Relaxed surfaces of La3AgSn3 (Cmcm)

Miller indices refer to the conventional cell with roughly a = 4.7 Å, b = 11.4 Å, c = 15.6 Å. A slab's termination, or an adsorbate's site, needn't be the most stable one. Unless it was free, the lattice is the bulk crystal's, which may come from another functional.

A (001) slab (2 Ag, 6 La and 6 Sn atoms, net moment 1.1 μB), relaxed in r2SCAN with the first 5 atoms held:
14
Lattice="4.5974 0 0 2.2987 5.9014 0 0 0 29.6662" pbc="T T F"
La 2.299 2.383 14.024
Sn 4.597 4.91 14.086
Ag 0 0 15.58
Sn 2.299 0.991 17.075
La 4.597 3.519 17.137
Ag 4.597 0.313 8.742
La 2.299 2.497 9.237
Sn 4.597 4.861 9.322
Sn 4.597 3.036 11.667
La 2.299 5.693 11.753
La 4.597 0.222 19.429
Sn 2.299 2.859 19.54
Sn 2.299 1.012 21.788
La 4.597 3.428 21.805

A (010) slab (8 Ag, 24 La and 24 Sn atoms, net moment 6.6 μB), relaxed in r2SCAN:
56
Lattice="9.1949 0 0 0 15.5207 0 0 0 27.4428" pbc="T T F"
La 4.597 11.641 8.077
La 0 11.641 8.186
Ag 0 8.175 8.659
Ag 0 15.106 8.659
Sn 2.468 9.334 8.869
Sn 6.727 9.334 8.869
Sn 2.468 13.947 8.869
Sn 6.727 13.947 8.869
La 2.29 1.523 10.218
La 6.905 1.523 10.218
La 2.29 6.237 10.218
La 6.905 6.237 10.218
Sn 0 3.88 10.641
Sn 4.597 3.88 10.58
Sn 2.265 11.641 10.705
Sn 6.93 11.641 10.705
La 0 9.336 11.526
La 4.597 9.36 11.492
La 0 13.945 11.526
La 4.597 13.921 11.492
Sn 4.597 1.514 12.589
Sn 0 1.56 12.618
Sn 0 6.2 12.618
Sn 4.597 6.247 12.589
La 2.324 3.88 13.38
La 6.871 3.88 13.38
Ag 2.301 0 13.721
Ag 6.894 0 13.721
Ag 2.301 7.76 13.721
Ag 6.894 7.76 13.721
La 2.324 11.641 14.063
La 6.871 11.641 14.063
Sn 0 9.321 14.825
Sn 0 13.96 14.825
Sn 4.597 9.274 14.854
Sn 4.597 14.007 14.854
La 0 1.576 15.917
La 0 6.185 15.917
La 4.597 1.6 15.951
La 4.597 6.16 15.951
Sn 2.265 3.88 16.738
Sn 6.93 3.88 16.738
Sn 0 11.641 16.802
Sn 4.597 11.641 16.863
La 2.29 9.283 17.225
La 6.905 9.283 17.225
La 2.29 13.998 17.225
La 6.905 13.998 17.225
Sn 2.468 1.574 18.574
Sn 6.727 1.574 18.574
Sn 2.468 6.186 18.574
Sn 6.727 6.186 18.574
Ag 0 0.414 18.784
Ag 0 7.346 18.784
La 0 3.88 19.257
La 4.597 3.88 19.366

A (114) slab (8 Ag, 24 La and 24 Sn atoms, net moment 7.2 μB), relaxed in r2SCAN:
56
Lattice="6.3333 0 0 0.3414 23.1198 0 0 0 25.997" pbc="T T F"
La 3.199 0.064 7.936
Sn 3.388 3.312 7.93
Sn 1.755 11.289 8.132
La 4.854 6.222 8.519
Sn 0.38 22.36 8.543
La 3.141 14.317 8.744
La 0.145 2.626 8.84
Sn 3.28 17.689 8.777
La 4.815 10.423 8.891
Ag 1.941 8.569 9.025
Sn 1.72 5.59 9.131
Ag 4.971 20.168 9.068
Sn 6.267 13.378 9.197
La 6.393 16.753 9.513
La 1.949 20.031 10.633
Sn 1.777 0.185 10.797
Sn 6.185 8.093 10.955
La 3.271 3.208 11.253
Ag 6.289 5.185 11.478
La 1.449 11.095 11.473
Ag 3.376 16.749 11.536
Sn 1.533 14.488 11.635
Sn 5.143 19.021 11.616
La 5.198 22.482 11.665
La 3.033 7.183 11.832
Sn 0.082 2.351 12.174
Sn 4.468 10.19 12.212
La 4.717 13.535 12.316
La 0.289 16.829 13.681
Sn 4.582 4.893 13.823
Sn 0.538 20.174 13.785
La 1.631 0.061 14.165
La 6.142 7.882 14.332
Sn 6.196 11.343 14.381
Sn 3.473 15.876 14.362
Ag 4.709 2.059 14.519
Ag 1.63 13.615 14.461
La 3.557 19.269 14.524
La 1.393 4.036 14.744
Sn 5.154 22.271 15.042
Sn 2.888 7.059 15.2
La 3.057 10.333 15.364
La 4.946 13.61 16.484
Sn 5.072 16.986 16.8
Sn 2.945 1.654 16.866
Ag 6.369 10.196 16.929
Ag 3.065 21.795 16.972
La 6.524 19.941 17.106
La 4.52 4.618 17.157
Sn 1.726 12.675 17.221
La 1.865 16.047 17.253
La 6.144 1.022 17.478
Sn 4.626 8.004 17.454
Sn 3.251 19.075 17.865
Sn 1.276 3.932 18.067
La 1.466 7.18 18.061

A (021) slab (8 Ag, 24 La and 24 Sn atoms, net moment 6.5 μB), relaxed in r2SCAN:
56
Lattice="9.1949 0 0 2.2987 16.6048 0 0 0 26.6722" pbc="T T F"
La 6.879 6.657 8.247
La 2.318 6.661 8.25
Ag 2.299 16.417 8.729
Sn 4.597 4.5 9.05
Sn 9.197 4.514 9.076
Sn 4.791 15.432 9.32
Sn 9.003 15.431 9.322
La 6.895 12.956 9.46
La 2.302 13.054 9.478
La 2.289 2.224 9.554
La 6.907 2.224 9.556
Sn 9.188 7.739 10.193
Sn 4.606 7.782 10.202
Ag 2.292 9.345 10.866
Ag 6.904 9.396 10.854
Sn 4.575 11.064 10.891
Sn 9.219 11.07 10.882
La 6.877 5.649 11.637
La 2.319 5.651 11.637
Sn 4.595 3.106 11.805
Sn 9.199 3.143 11.804
La 2.295 16.396 11.82
La 6.898 16.373 11.772
Sn 4.576 14.018 11.89
Sn 9.215 13.999 11.885
Ag 2.296 2.101 13.345
Ag 6.899 2.094 13.327
La 2.305 12.048 13.289
La 6.89 12.055 13.283
La 4.604 8.744 13.39
La 9.189 8.751 13.383
Sn 2.279 6.8 14.787
Sn 6.918 6.781 14.782
Sn 4.6 1.089 14.867
Sn 9.191 1.052 14.869
La 4.596 4.427 14.9
La 9.198 4.404 14.852
La 9.175 15.148 15.035
La 4.617 15.15 15.035
Sn 2.275 9.729 15.79
Sn 6.919 9.736 15.782
Ag 4.589 11.404 15.819
Ag 9.202 11.454 15.806
Sn 6.887 13.017 16.47
Sn 2.306 13.06 16.479
La 2.287 1.971 17.116
La 6.906 1.971 17.118
La 9.191 7.746 17.194
La 4.599 7.844 17.212
Sn 2.491 5.368 17.35
Sn 6.703 5.367 17.352
Sn 2.297 16.286 17.597
Sn 6.897 16.299 17.622
Ag 9.195 4.382 17.943
La 4.615 14.143 18.425
La 9.176 14.138 18.422
